Relaxed point defects in CaCu3Ni2 (Cmmm)

Each is one defect in a periodic cell, named by the atoms that it adds and removes. Nearby atoms may have rearranged, and its site needn't be the most stable one. Unless it was free, the lattice is the bulk crystal's, which may come from another functional.

One Ca vacancy (Ca7Cu24Ni16, net moment 2.1 μB), relaxed in r2SCAN:
47
Lattice="-4.9226 0 -7.8995 4.9226 0 -7.8995 4.9226 -8.6699 0" pbc="T T T"
Ni 3.69 -6.48 -13.79
Ni 1.233 -2.19 -13.79
Ca 0 0 -11.899
Cu 2.461 -7.16 -11.849
Cu 4.923 -5.836 -11.81
Ca 2.461 -4.335 -11.849
Cu 0 -2.834 -11.81
Cu 2.461 -1.51 -11.849
Ni 1.233 -6.48 -9.909
Ni 3.69 -2.19 -9.909
Cu -2.472 0 -9.898
Cu 2.472 0 -9.898
Ni 3.672 -6.508 -9.84
Ni 6.173 -6.508 -9.84
Cu 0 -4.349 -9.842
Cu 4.923 -4.321 -9.842
Ni -1.25 -2.162 -9.84
Ni 1.25 -2.162 -9.84
Cu 2.311 -7.26 -7.899
Cu 7.534 -7.26 -7.899
Cu 0 -6.052 -7.899
Cu 4.923 -5.845 -7.899
Ca 2.461 -4.335 -7.899
Cu 0 -2.825 -7.899
Cu 4.923 -2.617 -7.899
Cu -2.611 -1.409 -7.899
Cu 2.611 -1.409 -7.899
Ca 0 0 -7.899
Ni 3.672 -6.508 -5.959
Ni 6.173 -6.508 -5.959
Cu 0 -4.349 -5.957
Cu 4.923 -4.321 -5.957
Ni -1.25 -2.162 -5.959
Ni 1.25 -2.162 -5.959
Ni 1.233 -6.48 -5.89
Ni 3.69 -2.19 -5.89
Cu -2.472 0 -5.901
Cu 2.472 0 -5.901
Cu 4.923 -5.836 -3.989
Cu 0 -2.834 -3.989
Cu 2.461 -7.16 -3.95
Ca 2.461 -4.335 -3.95
Cu 2.461 -1.51 -3.95
Ca 0 0 -3.9
Ni 3.69 -6.48 -2.009
Ni 1.233 -2.19 -2.009
Ca 2.461 -4.335 0

One Ni vacancy (Ca8Cu24Ni15), relaxed in r2SCAN:
47
Lattice="-4.9226 0 -7.8995 4.9226 0 -7.8995 4.9226 -8.6699 0" pbc="T T T"
Ni 3.628 -6.444 -13.824
Ni 1.221 -2.148 -13.824
Cu 4.904 -5.836 -11.891
Cu 2.457 -7.167 -11.836
Ca 2.454 -4.327 -11.837
Cu -0.003 -2.833 -11.848
Cu 2.457 -1.497 -11.85
Ca 0 0 -11.842
Cu 2.456 -8.666 -9.865
Cu 7.378 -8.666 -9.884
Ni 3.692 -6.502 -9.874
Ni 6.153 -6.502 -9.918
Cu 0.005 -4.338 -9.865
Cu 4.928 -4.338 -9.884
Ni -1.231 -2.167 -9.871
Ni 1.231 -2.167 -9.874
Ni 3.692 -2.167 -9.878
Ni 1.231 -6.502 -9.831
Cu 2.479 -7.169 -7.858
Cu 7.38 -7.167 -7.912
Cu -0.018 -5.836 -7.858
Cu 4.927 -5.838 -7.912
Ca 2.462 -4.335 -7.907
Cu 0.005 -2.838 -7.899
Cu 4.919 -2.833 -7.901
Cu -2.466 -1.497 -7.899
Cu 2.464 -1.502 -7.901
Ca 0.007 -0.008 -7.911
Cu 7.397 -8.668 -5.925
Ni 3.756 -6.561 -5.925
Ni 6.153 -6.502 -5.925
Cu -0.063 -4.324 -5.925
Cu 4.91 -4.337 -5.925
Ni -1.231 -2.167 -5.925
Ni 1.24 -2.187 -5.925
Ni 3.692 -2.167 -5.925
Cu -2.398 -0.011 -5.925
Cu 2.479 -7.169 -3.991
Cu 0.005 -2.838 -3.95
Cu 4.927 -5.838 -3.937
Ca 2.462 -4.335 -3.943
Cu 2.464 -1.502 -3.948
Ca 0.007 -0.008 -3.938
Ni 3.692 -6.502 -1.975
Ni 1.231 -2.167 -1.975
Ca 2.454 -4.327 -0.012
Ca 0 0 -0.007

One Cu vacancy (Ca8Cu23Ni16), relaxed in r2SCAN:
47
Lattice="-4.9226 0 -7.8995 4.9226 0 -7.8995 4.9226 -8.6699 0" pbc="T T T"
Ni 3.704 -6.506 -13.836
Ni 1.228 -2.166 -13.82
Ca 4.923 -8.667 -11.852
Cu 4.923 -5.84 -11.856
Cu 2.461 -7.158 -11.849
Ca 2.461 -4.335 -11.849
Cu 0 -2.824 -11.843
Cu 2.461 -1.505 -11.849
Ni 1.219 -6.506 -9.862
Ni 3.692 -6.495 -9.869
Ni 6.153 -6.495 -9.869
Cu 0 -4.35 -9.873
Cu 4.923 -4.329 -9.873
Ni -1.235 -2.179 -9.869
Ni 1.235 -2.179 -9.869
Ni 3.695 -2.166 -9.879
Cu -2.463 -0.002 -9.874
Cu 2.463 -0.002 -9.874
Ca 0 -8.529 -7.899
Cu 2.508 -7.191 -7.899
Cu 7.337 -7.191 -7.899
Cu 4.923 -5.814 -7.899
Ca -2.367 -4.391 -7.899
Ca 2.367 -4.391 -7.899
Cu 0 -2.794 -7.899
Cu 4.923 -2.814 -7.899
Cu -2.49 -1.515 -7.899
Cu 2.49 -1.515 -7.899
Ca 0 -0.004 -7.899
Ni 1.219 -6.506 -5.937
Ni 3.692 -6.495 -5.93
Ni 6.153 -6.495 -5.93
Cu 0 -4.35 -5.926
Cu 4.923 -4.329 -5.926
Ni -1.235 -2.179 -5.93
Ni 1.235 -2.179 -5.93
Ni 3.695 -2.166 -5.92
Cu -2.463 -0.002 -5.925
Cu 2.463 -0.002 -5.925
Cu 0 -2.824 -3.955
Ca 4.923 -8.667 -3.946
Cu 2.461 -7.158 -3.95
Cu 4.923 -5.84 -3.943
Ca 2.461 -4.335 -3.95
Cu 2.461 -1.505 -3.95
Ni 3.704 -6.506 -1.963
Ni 1.228 -2.166 -1.979
